Relaxed structures from a DFT study of the Σ13 (431)[-111] symmetric tilt grain boundary in fcc Ir

They can include metastable forms and reference structures, such as a clean host or a free molecule. Learned potentials proposed many of the starting structures, and made any amorphous part.

One form of the boundary (Ir64), relaxed in r2SCAN:
64
Lattice="6.6597 0 0 2.2199 5.6597 0 0 0 24.8201" pbc="T T T"
Ir 5.143 3.694 0.212
Ir 2.927 5.237 0.566
Ir 5.129 1.093 0.956
Ir 2.918 2.61 1.316
Ir 7.36 4.132 1.709
Ir 5.135 5.644 2.083
Ir 0.695 1.533 2.461
Ir 5.155 3.058 2.918
Ir 2.934 4.561 3.208
Ir 5.173 0.41 3.544
Ir 2.909 1.959 3.945
Ir 7.405 3.478 4.374
Ir 5.149 5.118 4.725
Ir 0.666 0.816 5.066
Ir 4.908 1.859 5.61
Ir 2.992 3.941 5.724
Ir 6.036 3.777 6.696
Ir 1.525 2.183 7.013
Ir 3.687 0.6 7.338
Ir 8.22 4.775 7.759
Ir 3.772 3.274 8.118
Ir 5.951 1.724 8.409
Ir 1.524 0.242 8.835
Ir 5.961 4.388 9.231
Ir 1.505 2.825 9.612
Ir 3.743 1.32 9.991
Ir 8.179 5.463 10.346
Ir 3.732 3.933 10.741
Ir 5.96 2.41 11.123
Ir 1.51 0.888 11.487
Ir 5.957 5.021 11.863
Ir 1.522 3.5 12.243
Ir 3.736 1.966 12.623
Ir 5.953 0.423 12.976
Ir 3.75 4.566 13.366
Ir 5.962 3.05 13.726
Ir 1.519 1.528 14.119
Ir 3.744 0.016 14.493
Ir 8.184 4.127 14.871
Ir 3.725 2.601 15.328
Ir 5.945 1.098 15.618
Ir 3.707 5.249 15.954
Ir 5.971 3.7 16.355
Ir 1.474 2.181 16.784
Ir 3.731 0.541 17.135
Ir 8.213 4.844 17.476
Ir 3.972 3.8 18.02
Ir 5.888 1.719 18.134
Ir 2.844 1.883 19.106
Ir 7.354 3.476 19.423
Ir 5.193 5.06 19.749
Ir 0.659 0.885 20.169
Ir 5.108 2.386 20.528
Ir 2.929 3.936 20.819
Ir 7.356 5.417 21.245
Ir 2.919 1.271 21.641
Ir 7.375 2.834 22.022
Ir 5.136 4.339 22.401
Ir 0.7 0.197 22.756
Ir 5.148 1.726 23.151
Ir 2.92 3.249 23.533
Ir 7.37 4.771 23.897
Ir 2.923 0.638 24.273
Ir 7.357 2.159 24.653

One form of the boundary (Ir62), relaxed in r2SCAN:
62
Lattice="6.6597 0 0 2.2199 5.6597 0 0 0 24.1584" pbc="T T T"
Ir 2.188 0.878 0.357
Ir 6.622 2.407 0.696
Ir 4.405 3.945 1.056
Ir 2.184 5.455 1.434
Ir 4.408 1.325 1.853
Ir 2.192 2.854 2.206
Ir 6.626 4.389 2.506
Ir 2.186 0.235 2.992
Ir 6.628 1.725 3.331
Ir 4.389 3.302 3.685
Ir 2.2 4.804 4.133
Ir 4.418 0.608 4.523
Ir 2.198 2.173 4.827
Ir 6.63 3.704 5.011
Ir 4.408 5.242 5.715
Ir 6.646 1.022 6.156
Ir 4.449 2.619 6.205
Ir 6.736 3.463 7.374
Ir 2.231 1.902 7.472
Ir 4.445 0.417 7.757
Ir 2.297 4.573 8.202
Ir 4.474 3.042 8.714
Ir 6.692 1.442 8.98
Ir 4.482 5.642 9.353
Ir 6.677 4.167 9.822
Ir 2.247 2.611 10.116
Ir 4.474 1.079 10.504
Ir 2.246 5.215 10.898
Ir 4.474 3.711 11.295
Ir 6.695 2.172 11.629
Ir 2.253 0.65 11.979
Ir 6.692 4.782 12.437
Ir 2.258 3.253 12.776
Ir 4.475 1.714 13.135
Ir 6.695 0.204 13.513
Ir 4.472 4.334 13.932
Ir 6.688 2.806 14.285
Ir 2.254 1.27 14.585
Ir 6.694 5.425 15.072
Ir 2.251 3.935 15.41
Ir 4.49 2.358 15.764
Ir 6.68 0.856 16.212
Ir 4.461 5.051 16.603
Ir 6.682 3.487 16.907
Ir 2.25 1.955 17.09
Ir 4.472 0.418 17.795
Ir 2.234 4.637 18.235
Ir 4.43 3.04 18.284
Ir 2.144 2.197 19.453
Ir 6.648 3.758 19.552
Ir 4.435 5.243 19.836
Ir 6.582 1.087 20.281
Ir 4.406 2.618 20.793
Ir 2.187 4.217 21.059
Ir 4.397 0.018 21.432
Ir 2.203 1.493 21.901
Ir 6.632 3.048 22.195
Ir 4.405 4.581 22.583
Ir 6.633 0.445 22.977
Ir 4.406 1.949 23.374
Ir 2.185 3.488 23.708
Ir 6.627 5.01 24.059

One form of the boundary (Ir126), relaxed in r2SCAN:
126
Lattice="11.0995 -5.6597 0 2.2199 5.6597 0 0 0 24.5252" pbc="T T T"
Ir 7.766 -0.754 0.267
Ir 3.333 4.906 0.302
Ir 9.986 -4.906 0.701
Ir 5.553 0.754 0.736
Ir 7.772 -3.369 1.051
Ir 3.336 2.284 1.09
Ir 5.55 -1.837 1.436
Ir 12.221 -1.847 1.431
Ir 9.985 -0.312 1.744
Ir 3.333 -0.337 1.879
Ir 1.117 1.202 2.215
Ir 7.773 1.212 2.217
Ir 10.001 -2.939 2.558
Ir 5.559 2.734 2.611
Ir 7.742 -1.396 2.876
Ir 3.322 4.269 2.915
Ir 12.205 0.093 3.333
Ir 5.552 0.111 3.374
Ir 10.009 1.606 3.707
Ir 3.353 1.594 3.75
Ir 12.196 -2.512 4.034
Ir 5.531 -2.503 4.061
Ir 9.928 -0.941 4.281
Ir 3.366 -0.972 4.546
Ir 1.146 0.52 4.89
Ir 7.762 0.544 4.902
Ir 9.979 -3.696 5.25
Ir 5.554 2.039 5.292
Ir 7.788 -2.052 5.403
Ir 3.342 3.578 5.418
Ir 10.336 -1.463 6.633
Ir 5.842 -0.389 6.633
Ir 12.689 -0.4 6.633
Ir 3.394 0.944 6.633
Ir 9.982 1.157 6.633
Ir 1.203 2.549 6.633
Ir 7.796 2.589 6.633
Ir 3.342 3.578 7.848
Ir 7.788 -2.052 7.862
Ir 9.979 -3.696 8.016
Ir 5.554 2.039 7.973
Ir 1.146 0.52 8.376
Ir 7.762 0.544 8.363
Ir 3.366 -0.972 8.719
Ir 9.928 -0.941 8.984
Ir 5.531 -2.503 9.204
Ir 12.196 -2.512 9.231
Ir 3.353 1.594 9.515
Ir 10.009 1.606 9.559
Ir 5.552 0.111 9.891
Ir 12.205 0.093 9.933
Ir 7.742 -1.396 10.389
Ir 3.322 4.269 10.351
Ir 10.001 -2.939 10.707
Ir 5.559 2.734 10.655
Ir 7.773 1.212 11.048
Ir 1.117 1.202 11.051
Ir 3.333 -0.337 11.387
Ir 9.985 -0.312 11.521
Ir 5.55 -1.837 11.829
Ir 12.221 -1.847 11.834
Ir 7.772 -3.369 12.214
Ir 3.336 2.284 12.176
Ir 5.553 0.754 12.53
Ir 9.986 -4.906 12.565
Ir 7.766 -0.754 12.998
Ir 3.333 4.906 12.963
Ir 5.547 3.369 13.314
Ir 9.983 -2.284 13.352
Ir 1.098 1.847 13.694
Ir 7.77 1.837 13.699
Ir 3.334 0.312 14.007
Ir 9.986 0.337 14.141
Ir 5.547 -1.212 14.48
Ir 12.202 -1.202 14.477
Ir 3.318 2.939 14.821
Ir 7.76 -2.734 14.873
Ir 5.578 1.396 15.139
Ir 9.997 -4.269 15.177
Ir 1.115 -0.093 15.595
Ir 7.767 -0.111 15.637
Ir 3.311 -1.606 15.969
Ir 9.966 -1.594 16.013
Ir 1.123 2.512 16.297
Ir 7.788 2.503 16.324
Ir 3.391 0.941 16.544
Ir 9.953 0.972 16.809
Ir 5.557 -0.544 17.164
Ir 12.174 -0.52 17.152
Ir 3.34 3.696 17.512
Ir 7.766 -2.039 17.555
Ir 9.977 -3.578 17.68
Ir 5.532 2.052 17.666
Ir 5.524 -2.589 18.895
Ir 12.116 -2.549 18.895
Ir 3.338 -1.157 18.895
Ir 9.926 -0.944 18.895
Ir 0.63 0.4 18.895
Ir 7.477 0.389 18.895
Ir 2.984 1.463 18.895
Ir 9.977 -3.578 20.11
Ir 5.532 2.052 20.125
Ir 7.766 -2.039 20.236
Ir 3.34 3.696 20.278
Ir 5.557 -0.544 20.626
Ir 12.174 -0.52 20.638
Ir 9.953 0.972 20.982
Ir 3.391 0.941 21.247
Ir 1.123 2.512 21.494
Ir 7.788 2.503 21.467
Ir 3.311 -1.606 21.821
Ir 9.966 -1.594 21.778
Ir 1.115 -0.093 22.195
Ir 7.767 -0.111 22.154
Ir 9.997 -4.269 22.613
Ir 5.578 1.396 22.652
Ir 7.76 -2.734 22.917
Ir 3.318 2.939 22.97
Ir 5.547 -1.212 23.311
Ir 12.202 -1.202 23.313
Ir 9.986 0.337 23.649
Ir 3.334 0.312 23.784
Ir 1.098 1.847 24.097
Ir 7.77 1.837 24.092
Ir 9.983 -2.284 24.438
Ir 5.547 3.369 24.477

One form of the boundary (Ir64), relaxed in r2SCAN:
64
Lattice="6.6597 0 0 2.2199 5.6597 0 0 0 24.9195" pbc="T T T"
Ir 3.287 0.802 0.145
Ir 1.065 2.331 0.485
Ir 5.512 3.85 0.926
Ir 3.29 5.339 1.294
Ir 5.485 1.254 1.645
Ir 3.3 2.747 2.084
Ir 7.739 4.226 2.468
Ir 3.296 0.118 2.783
Ir 1.06 1.668 2.978
Ir 5.502 3.183 3.649
Ir 3.308 4.607 4.118
Ir 5.556 0.56 4.163
Ir 1.204 1.368 5.331
Ir 5.565 5.467 5.426
Ir 7.78 3.994 5.706
Ir 3.415 2.483 6.163
Ir 5.593 0.951 6.673
Ir 3.367 5.01 6.938
Ir 5.604 3.559 7.317
Ir 1.132 2.077 7.767
Ir 3.362 0.518 8.071
Ir 7.818 4.656 8.476
Ir 3.368 3.118 8.837
Ir 5.585 1.626 9.255
Ir 1.156 0.084 9.606
Ir 5.592 4.23 9.957
Ir 1.151 2.696 10.35
Ir 3.371 1.16 10.747
Ir 7.816 5.305 11.105
Ir 3.377 3.763 11.46
Ir 5.595 2.257 11.881
Ir 1.143 0.719 12.251
Ir 5.593 4.858 12.605
Ir 7.815 3.328 12.944
Ir 3.368 1.809 13.386
Ir 5.59 0.321 13.753
Ir 3.394 4.405 14.104
Ir 5.58 2.912 14.544
Ir 1.141 1.434 14.928
Ir 5.584 5.542 15.243
Ir 7.82 3.992 15.438
Ir 3.377 2.476 16.109
Ir 5.571 1.052 16.578
Ir 3.323 5.099 16.623
Ir 7.676 4.291 17.791
Ir 3.315 0.193 17.886
Ir 1.099 1.665 18.166
Ir 5.465 3.177 18.622
Ir 3.286 4.709 19.133
Ir 5.513 0.65 19.398
Ir 3.275 2.101 19.776
Ir 7.748 3.583 20.227
Ir 5.518 5.142 20.531
Ir 1.062 1.004 20.936
Ir 5.512 2.542 21.297
Ir 3.295 4.034 21.715
Ir 7.724 5.575 22.065
Ir 3.288 1.43 22.417
Ir 7.729 2.963 22.81
Ir 5.508 4.5 23.207
Ir 1.064 0.355 23.564
Ir 5.503 1.897 23.919
Ir 3.284 3.403 24.341
Ir 7.736 4.94 24.71

The cleaved cell (Ir64), relaxed in r2SCAN:
64
Lattice="6.6597 0 0 2.2199 5.6597 0 0 0 37.8201" pbc="T T F"
Ir 6.076 3.687 7.048
Ir 1.566 2.207 7.388
Ir 3.713 0.617 7.697
Ir 8.205 4.757 8.053
Ir 3.781 3.22 8.326
Ir 5.957 1.658 8.68
Ir 1.516 0.183 9.07
Ir 5.951 4.351 9.512
Ir 1.531 2.81 9.91
Ir 3.767 1.313 10.286
Ir 8.213 5.442 10.633
Ir 3.763 3.913 11.006
Ir 5.982 2.392 11.403
Ir 1.525 0.863 11.759
Ir 5.969 4.997 12.115
Ir 1.54 3.469 12.495
Ir 3.755 1.933 12.886
Ir 5.971 0.389 13.248
Ir 3.766 4.534 13.636
Ir 5.982 3.024 14.002
Ir 1.543 1.502 14.395
Ir 5.988 5.65 14.774
Ir 8.208 4.103 15.148
Ir 3.749 2.573 15.598
Ir 5.974 1.068 15.894
Ir 3.727 5.222 16.223
Ir 6.004 3.675 16.618
Ir 1.498 2.156 17.042
Ir 3.74 0.521 17.431
Ir 8.234 4.819 17.758
Ir 4.022 3.786 18.289
Ir 5.903 1.713 18.409
Ir 2.832 1.912 19.381
Ir 7.345 3.498 19.709
Ir 5.184 5.093 20.004
Ir 0.645 0.906 20.456
Ir 5.093 2.405 20.805
Ir 2.907 3.953 21.122
Ir 7.335 5.438 21.532
Ir 2.902 1.292 21.922
Ir 7.351 2.851 22.307
Ir 5.118 4.366 22.666
Ir 0.686 0.22 23.038
Ir 5.127 1.749 23.433
Ir 2.906 3.275 23.808
Ir 7.345 4.786 24.18
Ir 2.896 0.646 24.561
Ir 7.338 2.177 24.947
Ir 5.119 3.715 25.325
Ir 2.891 5.254 25.702
Ir 5.107 1.12 26.062
Ir 2.898 2.64 26.415
Ir 7.346 4.166 26.805
Ir 2.91 0.032 27.182
Ir 0.686 1.56 27.545
Ir 5.114 3.069 27.913
Ir 2.871 4.602 28.312
Ir 5.097 0.435 28.745
Ir 2.879 1.912 29.135
Ir 7.36 3.474 29.49
Ir 5.125 5.009 29.764
Ir 0.635 0.87 30.129
Ir 5.146 2.46 30.43
Ir 2.991 3.94 30.772

The cleaved cell (Ir64), relaxed in r2SCAN:
64
Lattice="6.6597 0 0 2.2199 5.6597 0 0 0 37.8201" pbc="T T F"
Ir 8.282 4.751 7.049
Ir 3.778 3.271 7.39
Ir 5.92 1.678 7.692
Ir 1.538 0.16 8.059
Ir 5.991 4.282 8.321
Ir 1.507 2.723 8.679
Ir 3.724 1.257 9.095
Ir 8.166 5.419 9.51
Ir 3.737 3.882 9.921
Ir 5.979 2.376 10.287
Ir 1.54 0.847 10.652
Ir 5.975 4.972 10.996
Ir 1.527 3.454 11.393
Ir 3.737 1.927 11.761
Ir 5.957 0.386 12.107
Ir 3.757 4.517 12.505
Ir 5.97 2.995 12.873
Ir 1.522 1.472 13.272
Ir 5.969 5.613 13.628
Ir 8.198 4.076 14.012
Ir 3.742 2.549 14.452
Ir 5.964 1.046 14.768
Ir 3.72 5.2 15.108
Ir 5.989 3.647 15.507
Ir 1.492 2.127 15.932
Ir 3.745 0.487 16.281
Ir 8.225 4.787 16.611
Ir 3.982 3.747 17.165
Ir 5.895 1.674 17.278
Ir 2.842 1.84 18.252
Ir 7.357 3.432 18.572
Ir 5.209 5.029 18.869
Ir 0.659 0.84 19.314
Ir 5.109 2.339 19.666
Ir 2.933 3.896 19.952
Ir 7.355 5.371 20.392
Ir 2.916 1.224 20.797
Ir 7.374 2.785 21.177
Ir 5.136 4.294 21.542
Ir 0.703 0.149 21.906
Ir 5.145 1.685 22.288
Ir 2.929 3.205 22.665
Ir 7.372 4.725 23.026
Ir 2.927 0.585 23.434
Ir 7.361 2.115 23.808
Ir 5.138 3.638 24.184
Ir 2.914 5.163 24.552
Ir 5.134 1.03 24.93
Ir 2.917 2.559 25.306
Ir 7.348 4.096 25.685
Ir 5.123 5.612 26.07
Ir 0.697 1.48 26.418
Ir 5.147 3.008 26.817
Ir 2.93 4.536 27.178
Ir 5.145 0.404 27.539
Ir 2.912 1.911 27.898
Ir 7.334 3.444 28.3
Ir 5.116 4.937 28.745
Ir 0.678 0.759 29.137
Ir 5.161 2.314 29.486
Ir 2.92 3.851 29.762
Ir 7.31 5.366 30.129
Ir 2.948 1.301 30.427
Ir 7.454 2.78 30.771
